Computed properties of Fr2LuAgBr6 (Fm-3m)

The starting structure is a guess, made by putting other elements into another crystal's structure, with its cell estimated from like compounds, by learned potentials and a fit to DFT's volumes.

How was it computed?
The geometry is from r2SCAN (our DFT code, 500 eV cutoff) under symmetry constraints. Single-point runs followed with the hybrid HSE06 (our DFT code). Values from PBEsol (our DFT code) follow a separate relaxation.

Computing times, on virtual CPUs of a shared AMD EPYC server
Method | k-points | One run
r2SCAN (our DFT code) | 4×4×4 | 26 s on 1 CPU
PBEsol (our DFT code) | 4×4×4 | 23 s on 1 CPU
r2SCAN+D3(BJ)-ATM (our DFT code) | 4×4×4 | 21 s on 1 CPU
TASK (VASP) | 4×4×4 | not given
B1WC (VASP) | 2×2×2 | not given
HSE06 (our DFT code) | 2×2×2 | 58 s on 1 CPU
One run is the wall time to compute the 10-atom cell from scratch, at fixed geometry with those k-points, plus any analysis of its bands, orbitals and charges, which differs between methods.

The formation energy's elemental references include the Br2 molecule.

Where are the atoms?
The crystal is cubic (Fm-3m). Its primitive cell in extended XYZ format, in Å:
10
Lattice="3.9668 5.6099 -3.9668 3.9668 5.6099 3.9668 7.9336 0 0" pbc="T T T"
Br 5.995 5.61 -1.938
Br 9.872 5.61 1.938
Br 5.995 5.61 1.938
Br 9.872 5.61 -1.938
Br 7.934 2.869 0
Br 7.934 8.351 0
Ag 0 0 0
Lu 7.934 5.61 0
Fr 3.967 2.805 0
Fr 11.9 8.415 0

Lu has 6 Br at 2.74 Å; Ag has 6 Br at 2.87 Å.

What does the calculation predict?
Property | Method and value
Band gap (eV) | r2SCAN gives 3.55, HSE06 gives 4.28, PBEsol gives 2.76
Formation energy (eV/atom) | r2SCAN gives −1.896, PBEsol gives −1.659
Volume per atom (Å³) | r2SCAN gives 35.31, PBEsol gives 33.68
Mean static permittivity | r2SCAN gives 8.9, PBEsol gives 10.5
Bulk modulus (GPa) | PBEsol gives 27
Harmonic-mean electron mass (m_e) | r2SCAN gives 0.283, PBEsol gives 0.246

In r2SCAN the gap is indirect; the valence edge is mainly Br p and Ag d; the conduction edge is mainly Ag s and Lu s.

What is known of its stability?
At 0 K, r2SCAN finds no imaginary vibration at the zone centre.